Relaxed structures: Mg3AsSb

The amount of Ge in Mg3AsSb was varied, by putting it in place of one Sb atom in cells of 40 and 20 atoms. In each cell the atoms and the lattice relaxed.

Ge substituting for Sb in Mg3AsSb (Pmm2), 12.5% Ge, relaxed in r2SCAN (VASP):
{"group": "Fmm2", "cell": {"a": 17.264, "b": 18.448, "c": 13.049}, "sites": [["As", "16e", 0.1246, 0.1245, 0.3092], ["As", "16e", 0.1251, 0.1249, 0.8089], ["Ge", "4a", 0, 0, 0.5699], ["Mg", "8c", 0, 0.1117, 0.4382], ["Mg", "8c", 0, 0.1206, 0.6819], ["Mg", "8c", 0, 0.1263, 0.1872], ["Mg", "8c", 0, 0.1269, 0.9311], ["Mg", "8d", 0.1207, 0, 0.7039], ["Mg", "8d", 0.1255, 0, 0.2055], ["Mg", "16e", 0.1236, 0.2497, 0.7063], ["Mg", "16e", 0.2496, 0.1246, 0.6882], ["Mg", "16e", 0.25, 0.1259, 0.9318], ["Sb", "4a", 0, 0, 0.0614], ["Sb", "8b", 0.25, 0.25, 0.0639], ["Sb", "8c", 0, 0.2482, 0.5606], ["Sb", "8d", 0.2473, 0, 0.561]]}

Ge substituting for Sb in Mg3AsSb (Pmm2), 12.5% Ge, relaxed in PBEsol (VASP):
{"group": "Fmm2", "cell": {"a": 17.2, "b": 18.446, "c": 13.044}, "sites": [["As", "16e", 0.1244, 0.1246, 0.3101], ["As", "16e", 0.1252, 0.1248, 0.8097], ["Ge", "4a", 0, 0, 0.5699], ["Mg", "8c", 0, 0.111, 0.4383], ["Mg", "8c", 0, 0.1207, 0.6818], ["Mg", "8c", 0, 0.1265, 0.1863], ["Mg", "8c", 0, 0.1267, 0.9314], ["Mg", "8d", 0.121, 0, 0.7037], ["Mg", "8d", 0.1253, 0, 0.2059], ["Mg", "16e", 0.1235, 0.2495, 0.7068], ["Mg", "16e", 0.2499, 0.1245, 0.6878], ["Mg", "16e", 0.25, 0.1259, 0.4321], ["Sb", "4a", 0, 0, 0.0605], ["Sb", "8b", 0.25, 0.25, 0.0632], ["Sb", "8c", 0, 0.2478, 0.5591], ["Sb", "8d", 0.2476, 0, 0.56]]}

Ge substituting for Sb in Mg3AsSb (Pmm2), 25% Ge, relaxed in r2SCAN (VASP):
{"group": "Imm2", "cell": {"a": 8.486, "b": 9.229, "c": 13.082}, "sites": [["As", "8e", 0.2498, 0.252, 0.9339], ["Ge", "2b", 0, 0.5, 0.1954], ["Mg", "4c", 0.2419, 0.5, 0.3334], ["Mg", "4c", 0.2436, 0, 0.3319], ["Mg", "4d", 0, 0.2496, 0.5555], ["Mg", "4d", 0, 0.2496, 0.8139], ["Mg", "4d", 0, 0.2554, 0.3048], ["Mg", "4d", 0, 0.2766, 0.0625], ["Sb", "2a", 0, 0, 0.1792], ["Sb", "2a", 0, 0, 0.6872], ["Sb", "2b", 0, 0.5, 0.6865]]}

Ge substituting for Sb in Mg3AsSb (Pmm2), 25% Ge, relaxed in PBEsol (VASP):
{"group": "Imm2", "cell": {"a": 8.441, "b": 9.232, "c": 13.086}, "sites": [["As", "8e", 0.2495, 0.2524, 0.9347], ["Ge", "2b", 0, 0.5, 0.1959], ["Mg", "4c", 0.242, 0.5, 0.3345], ["Mg", "4c", 0.243, 0, 0.3316], ["Mg", "4d", 0, 0.2491, 0.5559], ["Mg", "4d", 0, 0.2499, 0.8131], ["Mg", "4d", 0, 0.2545, 0.3043], ["Mg", "4d", 0, 0.2784, 0.0627], ["Sb", "2a", 0, 0, 0.1768], ["Sb", "2a", 0, 0, 0.6867], ["Sb", "2b", 0, 0.5, 0.6853]]}
